Relaxed point defects in Mo3Si (Pm-3n)

Each is one defect in a periodic cell, named by the atoms that it adds and removes. Nearby atoms may have rearranged, and its site needn't be the most stable one. Unless it was free, the lattice is the bulk crystal's, which may come from another functional.

Al in place of one Si atom (AlMo48Si15), relaxed in r2SCAN:
64
Lattice="9.7695 0 0 0 9.7695 0 0 0 9.7695" pbc="T T T"
Al 0.004 0.002 0.001
Si 4.888 0.002 0.002
Mo 2.466 1.227 0.001
Mo 7.311 1.227 0.001
Mo 2.446 3.666 0.001
Mo 7.332 3.666 0.001
Si 0.004 4.887 0.002
Si 4.889 4.887 0.001
Mo 2.446 6.107 0.001
Mo 7.332 6.107 0.001
Mo 2.467 8.546 0.001
Mo 7.311 8.546 0.001
Mo 4.889 2.448 1.225
Mo 0.004 2.465 1.227
Mo 0.004 7.309 1.226
Mo 4.889 7.326 1.225
Mo 3.668 0.002 2.444
Mo 6.109 0.002 2.443
Si 2.445 2.443 2.443
Si 7.332 2.443 2.442
Mo 1.227 4.887 2.447
Mo 3.667 4.887 2.445
Mo 6.11 4.887 2.445
Mo 8.55 4.887 2.447
Si 2.445 7.33 2.443
Si 7.332 7.331 2.442
Mo 1.229 0.002 2.464
Mo 8.548 0.002 2.464
Mo 0.004 2.444 3.665
Mo 4.889 2.446 3.664
Mo 0.004 7.33 3.666
Mo 4.889 7.328 3.664
Si 0.004 0.002 4.886
Si 4.889 0.002 4.886
Mo 2.45 1.225 4.886
Mo 7.327 1.225 4.886
Mo 2.447 3.665 4.886
Mo 7.33 3.665 4.886
Si 0.004 4.887 4.886
Si 4.889 4.887 4.886
Mo 2.447 6.109 4.886
Mo 7.33 6.109 4.886
Mo 2.45 8.548 4.886
Mo 7.327 8.548 4.886
Mo 0.004 2.444 6.107
Mo 4.889 2.446 6.108
Mo 0.004 7.33 6.107
Mo 4.889 7.328 6.108
Mo 1.229 0.002 7.309
Mo 3.668 0.002 7.329
Mo 6.109 0.002 7.329
Mo 8.548 0.002 7.308
Si 2.445 2.443 7.33
Si 7.332 2.443 7.33
Mo 1.227 4.887 7.325
Mo 3.667 4.887 7.328
Mo 6.11 4.887 7.328
Mo 8.55 4.887 7.325
Si 2.445 7.331 7.33
Si 7.332 7.331 7.33
Mo 4.889 2.448 8.548
Mo 0.004 2.465 8.546
Mo 0.004 7.309 8.546
Mo 4.889 7.326 8.548
